Relaxed surfaces of Rb2VSe3 (C2/m)

Miller indices refer to the conventional cell with roughly a = 13.7 Å, b = 7.2 Å, c = 9.8 Å, beta = 123.4°. A slab's termination, or an adsorbate's site, needn't be the most stable one. Unless it was free, the lattice is the bulk crystal's, which may come from another functional.

A (11-1) slab with H added as an adsorbate (HRb8Se12V4, net moment 1 μB), relaxed in r2SCAN with the first 12 atoms held:
25
Lattice="7.8049 0 0 -0.6863 8.9943 0 0 0 26.2463" pbc="T T F"
Rb 6.072 5.677 7.078
Se 3.383 3.566 7.253
Se 1.767 7.002 7.416
Rb 1.06 1.122 7.772
V 2.207 4.978 8.567
Se 5.125 8.553 8.555
V 3.139 7.664 9.252
Se 0.251 4.056 9.371
Rb 5.152 2.45 10.276
Se 3.576 5.632 10.393
Se 2.67 0.059 10.649
Rb 7.067 6.911 11.224
Rb 1.624 2.95 12.572
Se 6.695 0.814 13.155
Rb 3.46 7.434 13.358
Se 4.911 4.197 13.535
Se 0.614 5.861 14.353
V 5.53 2.145 14.609
V 6.489 4.879 15.23
Se 3.602 1.154 15.359
Rb -0.124 8.749 16.051
H 4.768 7.382 16.194
Se 6.907 2.838 16.451
Rb 2.586 4.14 16.607
Se 5.375 6.271 16.957

A (11-1) slab with H added as an adsorbate (HRb8Se12V4, net moment 1 μB), relaxed in r2SCAN with the first 12 atoms held:
25
Lattice="7.8049 0 0 -0.6863 8.9943 0 0 0 26.2463" pbc="T T F"
Rb 6.072 5.677 7.078
Se 3.383 3.566 7.253
Se 1.767 7.002 7.416
Rb 1.06 1.122 7.772
V 2.207 4.978 8.567
Se 5.125 8.553 8.555
V 3.139 7.664 9.252
Se 0.251 4.056 9.371
Rb 5.152 2.45 10.276
Se 3.576 5.632 10.393
Se 2.67 0.059 10.649
Rb 7.067 6.911 11.224
Rb 1.633 2.965 12.541
Se 6.68 0.843 13.102
Rb 3.469 7.447 13.378
Se 4.915 4.236 13.507
Se 0.628 5.839 14.364
V 5.509 2.168 14.558
V 6.501 4.849 15.224
Se 3.568 1.197 15.284
Rb -0.155 8.769 15.952
Se 6.888 2.806 16.426
Rb 2.576 4.115 16.601
Se 5.246 6.37 16.747
H 5.877 5.924 17.997

A (11-1) slab with H added as an adsorbate (HRb8Se12V4, net moment 1 μB), relaxed in r2SCAN with the first 12 atoms held:
25
Lattice="7.8049 0 0 -0.6863 8.9943 0 0 0 26.2463" pbc="T T F"
Rb 6.072 5.677 7.078
Se 3.383 3.566 7.253
Se 1.767 7.002 7.416
Rb 1.06 1.122 7.772
V 2.207 4.978 8.567
Se 5.125 8.553 8.555
V 3.139 7.664 9.252
Se 0.251 4.056 9.371
Rb 5.152 2.45 10.276
Se 3.576 5.632 10.393
Se 2.67 0.059 10.649
Rb 7.067 6.911 11.224
Rb 1.517 3.116 12.466
Se 6.712 0.844 13.16
Se 5.441 4.323 13.345
Rb 3.568 7.455 13.453
Se 0.683 5.956 14.313
V 5.54 2.31 14.438
Se 3.475 1.5 14.916
V 6.648 5.009 15.486
Rb -0.06 8.806 15.985
Se 6.678 2.758 16.413
Se 5.299 6.487 16.499
Rb 2.636 4.342 16.625
H -0.06 4.982 16.72

A (11-1) slab with H added as an adsorbate (HRb8Se12V4, net moment 1 μB), relaxed in r2SCAN with the first 12 atoms held:
25
Lattice="7.8049 0 0 -0.6863 8.9943 0 0 0 26.2463" pbc="T T F"
Rb 6.072 5.677 7.078
Se 3.383 3.566 7.253
Se 1.767 7.002 7.416
Rb 1.06 1.122 7.772
V 2.207 4.978 8.567
Se 5.125 8.553 8.555
V 3.139 7.664 9.252
Se 0.251 4.056 9.371
Rb 5.152 2.45 10.276
Se 3.576 5.632 10.393
Se 2.67 0.059 10.649
Rb 7.067 6.911 11.224
Rb 1.639 3.045 12.456
Se 6.767 0.869 13.006
Se 5.098 4.302 13.479
Rb 3.588 7.5 13.501
Se 0.636 5.874 14.35
V 5.645 2.052 14.589
Se 3.427 1.434 14.963
V 6.516 4.944 15.175
H 5.885 0.837 15.663
Rb -0.085 8.823 15.954
Se 6.999 3.016 16.374
Se 5.438 6.376 16.527
Rb 2.741 4.255 16.571

A (11-1) slab with H added as an adsorbate (HRb8Se12V4, net moment 1 μB), relaxed in r2SCAN with the first 12 atoms held:
25
Lattice="7.8049 0 0 -0.6863 8.9943 0 0 0 26.2463" pbc="T T F"
Rb 6.072 5.677 7.078
Se 3.383 3.566 7.253
Se 1.767 7.002 7.416
Rb 1.06 1.122 7.772
V 2.207 4.978 8.567
Se 5.125 8.553 8.555
V 3.139 7.664 9.252
Se 0.251 4.056 9.371
Rb 5.152 2.45 10.276
Se 3.576 5.632 10.393
Se 2.67 0.059 10.649
Rb 7.067 6.911 11.224
Rb 1.451 3.067 12.524
Se 5.599 4.291 13.099
Se 6.683 0.804 13.273
Rb 3.519 7.449 13.511
Se 0.584 5.894 14.446
V 5.559 2.379 14.516
Se 3.498 1.558 15.046
V 6.471 4.844 15.345
H 5.039 3.873 15.394
Rb -0.148 8.715 16.056
Se 7.088 2.805 16.377
Se 5.278 6.29 16.629
Rb 2.554 4.284 16.759
